Relaxed crystal structures

NiTeO4 (I41/a), relaxed in r2SCAN:
{"group": "I4_1/a", "origin": 2, "cell": {"a": 9.307, "c": 6.083}, "sites": [["Ni", "8c", 0, 0, 0], ["Te", "8d", 0, 0, 0.5], ["O", "16f", 0.1525, 0.1625, 0.9837], ["O", "16f", 0.1531, 0.1476, 0.5085]]}
